Relaxed structures from a DFT study of the reaction Rh(CO)* → Rh* + CO* on Rh(111) precovered with 7.9 O per nm²

They can include metastable forms and reference structures, such as a clean host or a free molecule. Learned potentials proposed many of the starting structures, and made any amorphous part.

A slab (O8Rh64), relaxed in rev-vdW-DF2 with the first 32 atoms held:
72
Lattice="10.7803 0 0 -5.3901 9.336 0 0 0 22.5" pbc="T T F"
Rh 0 1.556 6
Rh 2.695 1.556 6
Rh 5.39 1.556 6
Rh 8.085 1.556 6
Rh -1.347 3.89 6
Rh 1.347 3.89 6
Rh 4.043 3.89 6
Rh 6.738 3.89 6
Rh -2.695 6.224 6
Rh 0 6.224 6
Rh 2.695 6.224 6
Rh 5.39 6.224 6
Rh -4.043 8.558 6
Rh -1.348 8.558 6
Rh 1.348 8.558 6
Rh 4.043 8.558 6
Rh 1.347 0.778 8.2
Rh 4.043 0.778 8.2
Rh 6.738 0.778 8.2
Rh 9.433 0.778 8.2
Rh 0 3.112 8.2
Rh 2.695 3.112 8.2
Rh 5.39 3.112 8.2
Rh 8.085 3.112 8.2
Rh -1.347 5.446 8.2
Rh 1.347 5.446 8.2
Rh 4.043 5.446 8.2
Rh 6.738 5.446 8.2
Rh -2.695 7.78 8.2
Rh 0 7.78 8.2
Rh 2.695 7.78 8.2
Rh 5.39 7.78 8.2
Rh -0.003 4.665 10.336
Rh -2.702 9.334 10.335
Rh -1.349 2.343 10.385
Rh 1.353 2.338 10.369
Rh 4.053 2.334 10.36
Rh 6.749 2.329 10.391
Rh -2.687 4.67 10.36
Rh 2.696 4.678 10.357
Rh 5.391 4.672 10.351
Rh -4.038 6.996 10.382
Rh -1.342 6.999 10.425
Rh 1.342 7.007 10.405
Rh 4.044 7.007 10.367
Rh -5.381 9.331 10.379
Rh -0.005 9.323 10.36
Rh 2.701 9.329 10.355
Rh 4.048 3.875 12.505
Rh 0.056 1.608 12.567
Rh 2.641 1.636 12.579
Rh 5.413 1.627 12.645
Rh -1.343 3.885 12.577
Rh 1.382 3.861 12.588
Rh 6.694 3.881 12.567
Rh 5.312 6.223 12.642
Rh 2.713 6.272 12.648
Rh -4.034 8.596 12.568
Rh 1.304 8.576 12.595
Rh 8.105 1.618 12.666
Rh 0.039 6.236 12.688
Rh -1.364 8.575 12.699
Rh 4.09 8.562 12.662
Rh -2.732 6.22 12.8
O 3.964 0.919 13.826
O 6.742 0.743 13.851
O 9.55 0.853 13.853
O -1.295 5.333 13.877
O 6.61 5.328 13.879
O 1.425 5.357 13.864
O 4.022 7.034 13.943
O -2.796 7.904 13.892
